Relaxed structures: Fm-3m SnTe(110) on I-42d CuInS2(110)

3 cells of SnTe(110) on 2 of CuInS2(110), with [1-1-2] along [1-10]; the film is strained by +1.1% and +0.2% in the plane and −0.6% along its normal. The learned potential PET-MAD placed the film on the substrate, for up to three pairs of terminations. DFT then relaxed up to 6 Å on each side of the interface, with the rest of the substrate held and the rest of the film rigid, and the same atoms of each slab alone.

The interface (24 Cu, 24 In, 48 S, 30 Sn and 30 Te atoms), relaxed in r2SCAN+rVV10:
156
Lattice="4.4591 6.3681 0 -9.0945 6.3681 0 0 0 57.6" pbc="T T F"
S 1.046 3.769 6.666
S -1.272 10.137 6.666
S -1.075 0.843 6.79
S -3.393 7.211 6.79
In -5.427 5.997 7.398
In 1.35 5.997 7.398
Cu -0.854 2.984 7.466
Cu -3.172 9.352 7.466
Cu -4.719 3.312 8.648
Cu 2.058 3.312 8.648
S -2.435 3.916 8.735
S -4.753 10.284 8.735
In -9.027 6.399 8.815
In -2.251 6.399 8.815
S -6.765 7.344 8.955
S 0.012 7.344 8.955
S -5.639 4.064 10.641
S 1.138 4.064 10.641
In -1.183 3.179 10.75
Cu -5.688 6.367 10.75
Cu 1.089 6.367 10.75
In -3.501 9.547 10.75
S -3.504 7.072 10.875
S 3.273 7.072 10.875
S -6.908 7.072 12.586
S -0.131 7.072 12.586
Cu 0 0 12.699
In -4.547 3.184 12.699
In 2.229 3.184 12.699
Cu -2.318 6.368 12.699
S -2.231 4.072 12.812
S -4.549 10.441 12.812
S -1.072 0.888 14.53
S -3.39 7.256 14.53
Cu -1.159 3.184 14.643
In -5.706 6.368 14.643
In 1.071 6.368 14.643
Cu -3.477 9.552 14.643
S 1.028 3.888 14.756
S -1.29 10.256 14.756
S -2.36 3.888 16.474
S -4.678 10.256 16.474
In 0 0 16.586
Cu -4.547 3.184 16.586
Cu 2.23 3.184 16.586
In -2.318 6.368 16.586
S -6.778 7.256 16.699
S -0.001 7.257 16.699
S -5.619 4.072 18.417
S 1.157 4.073 18.417
In -1.159 3.184 18.53
Cu -5.706 6.368 18.53
Cu 1.071 6.368 18.53
In -3.477 9.552 18.53
S -3.519 7.072 18.643
S 3.257 7.072 18.643
S -6.908 7.072 20.361
S -0.131 7.072 20.361
Cu 0 0 20.473
In -4.547 3.184 20.473
In 2.23 3.184 20.473
Cu -2.318 6.368 20.473
S -2.231 4.072 20.586
S -4.549 10.441 20.586
S -1.072 0.888 22.304
S -3.39 7.256 22.304
Cu -1.159 3.184 22.417
In -5.706 6.368 22.417
In 1.071 6.368 22.417
Cu -3.477 9.552 22.417
S 1.028 3.888 22.53
S -1.29 10.256 22.53
S -2.372 3.866 24.231
S -4.745 10.288 24.152
In -2.31 6.34 24.345
In -0.012 0.024 24.381
Cu 2.196 3.152 24.373
Cu -0.102 9.545 24.378
S -6.773 7.235 24.509
S 0.01 7.244 24.495
S 1.159 4.02 26.218
S -5.669 4.082 26.18
In -3.528 9.56 26.163
In -1.181 3.22 26.318
Cu 1.126 6.308 26.298
Cu -5.774 6.376 26.431
S -3.564 7.086 26.374
S 3.284 7.098 26.48
Cu -1.994 6.252 27.733
Cu -8.827 6.274 28.055
S 0.022 7.053 28.179
In -0.132 9.525 28.211
S -4.589 10.415 28.181
S -2.323 4.121 28.295
In 2.157 3.198 28.377
S -6.765 7.061 28.379
Te 0.264 3.659 30.476
Sn -5.13 6.74 30.554
Sn -0.455 6.556 30.741
Sn 4.077 6.518 30.761
Te -5.28 3.704 30.887
Te -4.986 9.965 31.313
Te -7.237 6.858 32.721
Te 1.851 6.913 32.841
Sn -2.824 3.631 32.958
Sn 1.806 3.591 33.027
Te -2.787 6.867 33.148
Sn -2.857 9.918 33.25
Te -4.769 3.669 35.269
Sn -4.893 6.797 35.31
Sn -0.563 6.754 35.263
Sn -0.469 0.473 35.411
Te -0.539 3.682 35.373
Te -5.009 10.082 35.455
Sn -2.699 3.676 37.531
Sn 1.819 3.676 37.531
Te -7.246 6.86 37.531
Te -2.728 6.86 37.531
Te 1.79 6.86 37.531
Sn -2.758 10.044 37.531
Sn -0.411 0.492 39.759
Te -4.958 3.676 39.759
Te -0.44 3.676 39.759
Sn -4.987 6.86 39.759
Sn -0.469 6.86 39.759
Te -5.017 10.044 39.759
Sn -2.699 3.676 41.987
Sn 1.819 3.676 41.987
Te -7.246 6.86 41.987
Te -2.728 6.86 41.987
Te 1.79 6.86 41.987
Sn -2.758 10.044 41.987
Sn -0.411 0.492 44.215
Te -4.958 3.676 44.215
Te -0.44 3.676 44.215
Sn -4.987 6.86 44.215
Sn -0.469 6.86 44.215
Te -5.017 10.044 44.215
Sn -2.699 3.676 46.443
Sn 1.819 3.676 46.443
Te -7.246 6.86 46.443
Te -2.728 6.86 46.443
Te 1.79 6.86 46.443
Sn -2.758 10.044 46.443
Te -4.961 3.61 48.802
Te -0.443 3.611 48.802
Te -5.02 9.979 48.802
Sn -0.408 0.48 48.87
Sn -4.984 6.848 48.87
Sn -0.467 6.848 48.87
Sn -2.702 3.846 50.803
Sn 1.815 3.846 50.803
Sn -2.761 10.214 50.803
Te -7.238 6.768 50.89
Te -2.72 6.768 50.89
Te 1.798 6.768 50.89

The strained slab of Fm-3m SnTe(110) alone (30 Sn and 30 Te atoms), relaxed in r2SCAN+rVV10:
60
Lattice="4.4591 6.3681 0 -9.0945 6.3681 0 0 0 33.6" pbc="T T F"
Te -4.952 3.57 6.8
Te -0.434 3.571 6.8
Te -5.011 9.938 6.801
Sn -0.419 0.664 6.942
Sn -4.996 7.032 6.943
Sn -0.477 7.032 6.943
Sn -2.702 3.662 8.806
Sn 1.816 3.662 8.806
Sn -2.76 10.029 8.806
Te -7.249 6.776 8.928
Te -2.73 6.776 8.928
Te 1.788 6.776 8.928
Sn -0.422 0.598 11.326
Te -4.954 3.584 11.274
Te -0.436 3.584 11.274
Sn -4.998 6.965 11.325
Sn -0.481 6.966 11.326
Te -5.012 9.952 11.273
Sn -2.701 3.625 13.433
Sn 1.816 3.625 13.433
Te -7.249 6.809 13.433
Te -2.731 6.809 13.433
Te 1.787 6.809 13.433
Sn -2.76 9.993 13.433
Sn -0.413 0.441 15.661
Te -4.96 3.625 15.661
Te -0.443 3.625 15.661
Sn -4.99 6.809 15.661
Sn -0.472 6.809 15.661
Te -5.019 9.993 15.661
Sn -2.701 3.625 17.889
Sn 1.816 3.625 17.889
Te -7.249 6.809 17.889
Te -2.731 6.809 17.889
Te 1.787 6.809 17.889
Sn -2.76 9.993 17.889
Sn -0.413 0.441 20.117
Te -4.96 3.625 20.117
Te -0.443 3.625 20.117
Sn -4.99 6.809 20.117
Sn -0.472 6.809 20.117
Te -5.019 9.993 20.117
Sn -2.701 3.625 22.345
Sn 1.816 3.625 22.345
Te -7.249 6.809 22.345
Te -2.731 6.809 22.345
Te 1.787 6.809 22.345
Sn -2.76 9.993 22.345
Te -4.963 3.559 24.705
Te -0.445 3.559 24.705
Te -5.022 9.927 24.705
Sn -0.41 0.429 24.772
Sn -4.987 6.797 24.772
Sn -0.469 6.797 24.772
Sn -2.705 3.795 26.706
Sn 1.813 3.795 26.706
Sn -2.764 10.163 26.706
Te -7.24 6.717 26.793
Te -2.722 6.717 26.793
Te 1.796 6.717 26.793
